Relaxed structures: Pm-3m YZn(100) on Fd-3m ZrMo2(100)

5 cells of YZn(100) on 2 of ZrMo2(100), with [02-1] along [001]; the film is strained by −4.5% and −4.5% in the plane and +4.9% along its normal. The learned potential PET-MAD placed the film on the substrate, for up to three pairs of terminations. DFT then relaxed up to 6 Å on each side of the interface, with the rest of the substrate held and the rest of the film rigid, and the same atoms of each slab alone.

The interface (28 Mo, 20 Y, 20 Zn and 14 Zr atoms), relaxed in r2SCAN+rVV10:
82
Lattice="5.3648 5.3648 0 -5.3648 5.3648 0 0 0 40.32" pbc="T T F"
Zr 0.044 2.687 7.031
Zr 0.044 8.051 7.031
Mo -2.663 4.118 7.799
Mo 2.701 4.118 7.799
Mo -2.675 6.612 7.799
Mo 2.69 6.612 7.799
Zr -5.351 5.365 8.683
Zr 0.014 5.365 8.683
Mo -1.334 2.682 9.603
Mo 1.35 2.682 9.615
Mo -1.334 8.047 9.603
Mo 1.35 8.047 9.615
Zr -2.677 5.365 10.543
Zr 2.687 5.365 10.543
Mo 0.001 1.332 11.474
Mo 0.001 4.025 11.472
Mo 0.001 6.697 11.474
Mo 0.001 9.39 11.472
Zr -2.682 2.682 12.423
Zr 2.682 2.682 12.423
Mo -4.024 5.365 13.372
Mo -1.341 5.365 13.372
Mo 1.341 5.365 13.372
Mo 4.024 5.365 13.372
Zr -0.003 2.683 14.325
Zr -0.002 8.046 14.31
Mo -2.676 4.033 15.261
Mo 2.67 4.033 15.275
Mo -2.689 6.7 15.274
Mo 2.68 6.693 15.271
Zr -0.008 5.383 16.235
Zr 0.004 10.709 16.214
Mo -1.379 8.048 17.144
Mo 1.378 8.024 17.148
Mo -1.325 2.68 17.162
Mo 1.3 2.699 17.172
Zr -2.67 5.358 18.097
Zr 2.678 5.374 18.117
Mo 0.022 1.14 18.927
Mo -0.005 4.24 18.987
Mo 0.077 9.304 18.996
Mo -0.093 6.687 19.1
Zn -2.711 2.811 19.644
Zn -2.672 7.98 19.603
Zn 3.989 4.99 20.725
Zn 1.576 5.665 20.754
Zn 0.26 2.644 20.98
Y -3.894 5.513 21.511
Y -0.895 4.919 22.157
Y 0.142 7.99 22.172
Y 3.413 7.057 22.511
Y 2.354 3.603 22.601
Zn -3.129 3.913 24.04
Zn 4.737 4.877 24.029
Zn 0.251 2.47 24.115
Zn 1.198 5.886 24.137
Zn -2.018 6.746 24.116
Y 2.352 3.694 26.009
Y -0.867 4.768 26.009
Y -4.086 5.84 26.009
Y 3.425 6.913 26.009
Y 0.206 7.986 26.009
Zn 0.206 2.622 27.872
Zn -3.013 3.695 27.872
Zn 4.498 4.768 27.872
Zn 1.279 5.84 27.872
Zn -1.94 6.913 27.872
Y 2.351 3.692 29.707
Y -0.868 4.765 29.707
Y -4.087 5.838 29.707
Y 3.424 6.911 29.707
Y 0.205 7.984 29.707
Zn 0.204 2.62 31.618
Zn -3.015 3.693 31.618
Zn 4.496 4.766 31.618
Zn 1.277 5.839 31.618
Zn -1.942 6.912 31.618
Y 2.348 3.687 33.366
Y -0.871 4.76 33.366
Y -4.09 5.833 33.366
Y 3.421 6.906 33.366
Y 0.202 7.979 33.366

The strained slab of Pm-3m YZn(100) alone (20 Y and 20 Zn atoms), relaxed in r2SCAN+rVV10:
40
Lattice="5.3648 5.3648 0 -5.3648 5.3648 0 0 0 25.92" pbc="T T F"
Zn 0.199 2.634 6.408
Zn -3.02 3.707 6.408
Zn 4.491 4.78 6.408
Zn 1.272 5.853 6.408
Zn -1.947 6.926 6.408
Y 2.345 3.707 8.218
Y -0.874 4.779 8.218
Y -4.093 5.853 8.218
Y 3.418 6.925 8.218
Y 0.199 7.998 8.218
Zn 0.199 2.634 10.126
Zn -3.02 3.707 10.126
Zn 4.491 4.78 10.126
Zn 1.272 5.853 10.126
Zn -1.947 6.926 10.126
Y 2.345 3.707 12.025
Y -0.874 4.78 12.025
Y -4.093 5.853 12.025
Y 3.418 6.926 12.025
Y 0.199 7.999 12.025
Zn 0.199 2.634 13.889
Zn -3.02 3.707 13.889
Zn 4.491 4.78 13.889
Zn 1.272 5.853 13.889
Zn -1.947 6.926 13.889
Y 2.344 3.705 15.724
Y -0.875 4.778 15.724
Y -4.094 5.851 15.724
Y 3.417 6.923 15.724
Y 0.198 7.996 15.724
Zn 0.197 2.632 17.634
Zn -3.022 3.705 17.634
Zn 4.489 4.778 17.634
Zn 1.27 5.851 17.634
Zn -1.949 6.924 17.634
Y 2.341 3.7 19.382
Y -0.878 4.773 19.382
Y -4.096 5.846 19.382
Y 3.414 6.919 19.382
Y 0.195 7.992 19.382

The interface (28 Mo, 20 Y, 20 Zn and 14 Zr atoms), relaxed in r2SCAN+rVV10:
82
Lattice="5.3648 5.3648 0 -5.3648 5.3648 0 0 0 40.32" pbc="T T F"
Mo -2.675 4.184 7.022
Mo 2.69 4.184 7.022
Mo -2.682 6.521 7.019
Mo 2.683 6.521 7.019
Zr -5.359 5.365 7.84
Zr 0.006 5.365 7.84
Mo -1.332 2.683 8.713
Mo 1.35 2.686 8.713
Mo -1.332 8.048 8.713
Mo 1.35 8.051 8.713
Zr -2.676 5.366 9.713
Zr 2.689 5.366 9.713
Mo 0.004 1.341 10.596
Mo 0.004 4.02 10.601
Mo 0.004 6.706 10.596
Mo 0.004 9.385 10.601
Zr -2.68 2.683 11.559
Zr -2.68 8.047 11.559
Mo -4.024 5.365 12.508
Mo -1.341 5.365 12.508
Mo 1.341 5.365 12.508
Mo 4.024 5.365 12.508
Zr 0 2.682 13.456
Zr 0 8.047 13.456
Mo -2.686 4.026 14.406
Mo 2.688 4.019 14.396
Mo -2.677 6.702 14.406
Mo 2.679 6.707 14.397
Zr -5.352 5.367 15.361
Zr -0.009 5.358 15.357
Mo -1.371 2.681 16.279
Mo 1.379 2.674 16.281
Mo -1.325 8.044 16.333
Mo 1.331 8.047 16.33
Zr 2.688 5.361 17.149
Zr -2.68 5.36 17.261
Mo 0.036 1.398 18.184
Mo -0.021 3.945 18.172
Mo -0.021 6.582 18.166
Mo 0.022 9.501 18.186
Zr 2.612 8.027 19.067
Zr -2.6 8.063 19.083
Zn 1.501 5.191 19.777
Zn 3.852 5.548 19.79
Zn -1.397 5.168 20.089
Zn -3.932 5.528 20.096
Zn 0.02 8 20.478
Y 0.027 2.662 21.389
Y -3.096 3.759 22.417
Y 4.336 4.699 22.362
Y 1.115 5.952 22.393
Y -2.205 6.887 22.422
Zn 1.993 3.661 24.09
Zn -0.871 4.62 24.07
Zn -4.423 6.025 24.075
Zn 3.473 6.987 24.074
Zn 0.034 8.009 24.225
Y 0.04 2.642 26.005
Y -3.179 3.715 26.005
Y 4.332 4.788 26.005
Y 1.113 5.861 26.005
Y -2.106 6.934 26.005
Zn 2.186 3.715 27.869
Zn -1.033 4.788 27.869
Zn -4.252 5.861 27.869
Zn 3.259 6.934 27.869
Zn 0.04 8.007 27.869
Y 0.039 2.639 29.704
Y -3.18 3.712 29.704
Y 4.331 4.785 29.704
Y 1.112 5.858 29.704
Y -2.107 6.931 29.704
Zn 2.184 3.713 31.614
Zn -1.035 4.786 31.614
Zn -4.254 5.859 31.614
Zn 3.257 6.932 31.614
Zn 0.038 8.005 31.614
Y 0.036 2.635 33.363
Y -3.183 3.708 33.363
Y 4.328 4.781 33.363
Y 1.109 5.854 33.363
Y -2.11 6.927 33.363

The interface (28 Mo, 20 Y, 20 Zn and 14 Zr atoms), relaxed in r2SCAN+rVV10:
82
Lattice="5.3648 5.3648 0 -5.3648 5.3648 0 0 0 40.32" pbc="T T F"
Zr 0.044 2.687 6.665
Zr 0.044 8.051 6.665
Mo -2.663 4.118 7.432
Mo 2.701 4.118 7.432
Mo -2.675 6.612 7.432
Mo 2.69 6.612 7.432
Zr -5.351 5.365 8.316
Zr 0.014 5.365 8.316
Mo -1.334 2.682 9.236
Mo 1.35 2.682 9.248
Mo -1.334 8.047 9.236
Mo 1.35 8.047 9.248
Zr -2.677 5.365 10.177
Zr 2.687 5.365 10.177
Mo 0.001 1.332 11.107
Mo 0.001 4.025 11.106
Mo 0.001 6.697 11.107
Mo 0.001 9.39 11.106
Zr -2.682 2.682 12.057
Zr 2.682 2.682 12.057
Mo -4.024 5.365 13.005
Mo -1.341 5.365 13.005
Mo 1.341 5.365 13.005
Mo 4.024 5.365 13.005
Zr 0.007 2.682 13.943
Zr 0.003 8.05 13.935
Mo -2.661 4.024 14.894
Mo 2.674 4.023 14.904
Mo -2.667 6.708 14.897
Mo 2.683 6.711 14.899
Zr 0.004 0.01 15.83
Zr 0.011 5.37 15.861
Mo -1.319 2.704 16.822
Mo 1.37 2.69 16.823
Mo -1.332 8.03 16.806
Mo 1.382 8.063 16.792
Zr -2.658 5.381 17.69
Zr 2.691 5.394 17.715
Mo -0.022 9.377 18.508
Mo -0.036 1.444 18.638
Mo 0.079 4.173 18.78
Mo 0.09 6.622 18.771
Y -2.657 2.88 19.791
Y -2.563 7.884 19.784
Y 1.935 5.473 20.941
Y -0.036 10.451 20.987
Zn 0.28 2.772 21.161
Y -1.12 5.29 21.529
Zn 0.425 7.791 22.229
Zn -1.57 1.893 22.554
Zn 2.995 3.449 22.601
Zn -3.568 6.427 22.633
Y -2.787 3.914 24.241
Y 0.522 2.981 24.34
Y 4.863 4.993 24.42
Y 1.702 6.068 24.399
Y -1.447 7.06 24.606
Zn -1.551 1.771 26.284
Zn 2.741 3.917 26.284
Zn -0.478 4.99 26.284
Zn -3.697 6.063 26.284
Zn 0.595 8.209 26.284
Y 0.595 2.844 28.147
Y -2.624 3.917 28.147
Y 4.887 4.99 28.147
Y 1.668 6.063 28.147
Y -1.551 7.136 28.147
Zn -1.549 1.772 30.017
Zn 2.743 3.918 30.017
Zn -0.476 4.991 30.017
Zn -3.695 6.064 30.017
Zn 0.597 8.21 30.017
Y 0.594 2.839 31.875
Y -2.625 3.912 31.875
Y 4.886 4.985 31.875
Y 1.667 6.058 31.875
Y -1.552 7.131 31.875
Zn -1.55 1.768 33.635
Zn 2.742 3.914 33.635
Zn -0.477 4.987 33.635
Zn -3.696 6.06 33.635
Zn 0.596 8.206 33.635

The strained slab of Pm-3m YZn(100) alone (20 Y and 20 Zn atoms), relaxed in r2SCAN+rVV10:
40
Lattice="5.3648 5.3648 0 -5.3648 5.3648 0 0 0 25.92" pbc="T T F"
Y 1.447 2.281 6.578
Y -1.772 3.354 6.583
Y 2.521 5.5 6.579
Y -0.7 6.572 6.58
Y 0.374 9.79 6.58
Zn -0.697 1.206 8.337
Zn 0.376 4.428 8.337
Zn -2.847 5.502 8.337
Zn 1.446 7.644 8.337
Zn -1.772 8.719 8.337
Y 1.447 2.281 10.171
Y -1.772 3.354 10.169
Y 2.521 5.501 10.171
Y -0.699 6.572 10.171
Y 0.374 9.791 10.171
Zn -0.699 1.208 12.037
Zn 0.374 4.427 12.037
Zn -2.845 5.5 12.037
Zn 1.447 7.646 12.037
Zn -1.772 8.719 12.037
Y 1.447 2.281 13.9
Y -1.772 3.354 13.9
Y 2.52 5.5 13.9
Y -0.699 6.573 13.9
Y 0.374 9.792 13.9
Zn -0.697 1.21 15.77
Zn 0.376 4.428 15.77
Zn -2.843 5.501 15.77
Zn 1.449 7.647 15.77
Zn -1.77 8.72 15.77
Y 1.446 2.277 17.628
Y -1.773 3.35 17.628
Y 2.519 5.496 17.628
Y -0.7 6.569 17.628
Y 0.373 9.787 17.628
Zn -0.697 1.205 19.388
Zn 0.376 4.424 19.388
Zn -2.843 5.497 19.388
Zn 1.448 7.643 19.388
Zn -1.77 8.716 19.388
